Relaxed surfaces of GaCo2Ge2 (P-3m1)

Miller indices refer to the conventional cell with roughly a = 4.0 Å, c = 4.7 Å. A slab's termination, or an adsorbate's site, needn't be the most stable one. Unless it was free, the lattice is the bulk crystal's, which may come from another functional.

A (0001) slab (4 Co, 2 Ga and 4 Ge atoms), relaxed in RPBE:
10
Lattice="4.156 0 0 -2.078 3.5992 0 0 0 22.1649" pbc="T T F"
Ge 0 2.399 7.022
Co 2.078 1.2 7.9
Ga 0 0 8.577
Co 0 2.399 9.446
Ge 2.078 1.2 10.307
Ge 0 2.399 11.857
Co 2.078 1.2 12.719
Ga 0 0 13.588
Co 0 2.399 14.265
Ge 2.078 1.2 15.143

A (0001) slab with C added as an adsorbate (1 C, 12 Co, 6 Ga and 12 Ge atoms), relaxed in RPBE with the first 15 atoms held:
31
Lattice="0 7.1983 0 -6.234 3.5992 0 0 0 22.1649" pbc="T T F"
Ge -4.156 2.399 5.772
Ge 0 2.399 5.772
Ge -2.078 5.999 5.772
Co -2.078 1.2 6.65
Co -4.156 4.799 6.65
Co 0 4.799 6.65
Ga 0 0 7.327
Ga -2.078 3.599 7.327
Ga -4.156 7.198 7.327
Co -4.156 2.399 8.196
Co 0 2.399 8.196
Co -2.078 5.999 8.196
Ge -2.078 1.2 9.057
Ge -4.156 4.799 9.057
Ge 0 4.799 9.057
Ge -4.148 2.406 10.594
Ge -0.002 2.39 10.594
Ge -2.073 5.996 10.553
Co -4.13 4.798 11.442
Co -2.064 8.376 11.442
Co -0.037 4.82 11.737
Ga -4.165 7.204 12.204
Ga -6.192 3.614 12.357
Ga -2.07 3.555 12.357
Co -2.103 6.013 12.925
Co -4.085 2.395 12.982
Co -6.195 5.94 12.982
C -0.634 5.165 13.504
Ge -2.027 1.182 13.889
Ge -4.115 4.764 13.889
Ge -5.428 7.933 14.523

A (0001) slab with C added as an adsorbate (1 C, 12 Co, 6 Ga and 12 Ge atoms), relaxed in RPBE with the first 15 atoms held:
31
Lattice="0 7.1983 0 -6.234 3.5992 0 0 0 22.1649" pbc="T T F"
Ge -4.156 2.399 5.772
Ge 0 2.399 5.772
Ge -2.078 5.999 5.772
Co -2.078 1.2 6.65
Co -4.156 4.799 6.65
Co 0 4.799 6.65
Ga 0 0 7.327
Ga -2.078 3.599 7.327
Ga -4.156 7.198 7.327
Co -4.156 2.399 8.196
Co 0 2.399 8.196
Co -2.078 5.999 8.196
Ge -2.078 1.2 9.057
Ge -4.156 4.799 9.057
Ge 0 4.799 9.057
Ge -0.004 2.429 10.575
Ge -2.117 5.974 10.572
Ge -4.131 9.578 10.573
Co -2.098 1.221 11.464
Co -6.225 8.364 11.464
Co -4.11 4.824 11.597
Ga -0.14 7.116 12.154
Ga -2.009 3.596 12.401
Ga -4.122 7.258 12.402
Co -4.208 2.578 12.921
Co -6.1 5.862 12.926
Co -2.064 6.003 12.96
C -4.891 4.368 13.301
Ge -2.071 1.261 13.934
Ge -6.18 8.365 13.933
Ge -3.575 5.156 14.575

A (0001) slab (12 Co, 6 Ga and 12 Ge atoms), relaxed in RPBE with the first 15 atoms held:
30
Lattice="0 7.1983 0 -6.234 3.5992 0 0 0 22.1649" pbc="T T F"
Ge -4.156 2.399 5.772
Ge 0 2.399 5.772
Ge -2.078 5.999 5.772
Co -2.078 1.2 6.65
Co -4.156 4.799 6.65
Co 0 4.799 6.65
Ga 0 0 7.327
Ga -2.078 3.599 7.327
Ga -4.156 7.198 7.327
Co -4.156 2.399 8.196
Co 0 2.399 8.196
Co -2.078 5.999 8.196
Ge -2.078 1.2 9.057
Ge -4.156 4.799 9.057
Ge 0 4.799 9.057
Ge -4.155 2.399 10.61
Ge 0.001 2.401 10.61
Ge -2.078 5.999 10.61
Co -2.077 1.2 11.467
Co -4.154 4.8 11.467
Co -6.233 8.399 11.467
Ga 0 0 12.333
Ga -2.078 3.6 12.337
Ga -4.155 7.198 12.338
Co -0.001 2.4 13.016
Co -2.077 5.999 13.017
Co -4.156 9.597 13.016
Ge -2.076 1.2 13.888
Ge -4.16 4.796 13.886
Ge 0 4.801 13.888
